Relaxed crystal structures

KSr2SbS4 (Cm), relaxed in r2SCAN+rVV10:
{"group": "Cm", "cell": {"a": 8.495, "b": 8.636, "c": 6.073, "beta": 90.73}, "sites": [["K", "2a", 0.5, 0, 0], ["Sr", "4b", 0.2467, 0.2474, 0.4965], ["Sb", "2a", 0.029, 0, 0.0239], ["S", "4b", 0.2117, 0.2147, -0.0011], ["S", "2a", -0.0041, 0, 0.4362], ["S", "2a", 0.5007, 0, 0.5008]]}

Mg4SbS2Br (I-42m), relaxed in r2SCAN+rVV10:
{"group": "I-42m", "cell": {"a": 5.895, "c": 12.303}, "sites": [["Mg", "8i", 0.2438, 0.2438, 0.1402], ["Sb", "2a", 0, 0, 0], ["Br", "2b", 0, 0, 0.5], ["S", "4d", 0, 0.5, 0.25]]}

Na3SbS3 (R3m), relaxed in r2SCAN+rVV10:
{"group": "R3m", "cell": {"a": 7.921, "c": 9.995}, "sites": [["Sb", "3a", 0, 0, 0], ["S", "9b", -0.1559, 0.1559, 0.1249], ["Na", "9b", 0.1673, -0.1673, 0.3025]]}

CsSbSCl2 (Cm), relaxed in r2SCAN+rVV10:
{"group": "Cm", "cell": {"a": 7.659, "b": 7.666, "c": 5.581, "beta": 89.09}, "sites": [["Cs", "2a", 0.5, 0, 0.5], ["Sb", "2a", 0.0054, 0, 0.0516], ["S", "2a", -0.0003, 0, 0.4615], ["Cl", "4b", 0.2422, 0.2408, -0.023]]}

KBa2SbS4 (Cm), relaxed in r2SCAN+rVV10:
{"group": "Cm", "cell": {"a": 8.817, "b": 9.04, "c": 6.262, "beta": 93.47}, "sites": [["K", "2a", 0.5, 0, 0], ["Ba", "4b", 0.2604, 0.2487, 0.4974], ["Sb", "2a", 0.0303, 0, 0.0167], ["S", "4b", 0.2028, 0.2066, -0.0064], ["S", "2a", 0.0062, 0, 0.4111], ["S", "2a", 0.5131, 0, 0.5006]]}
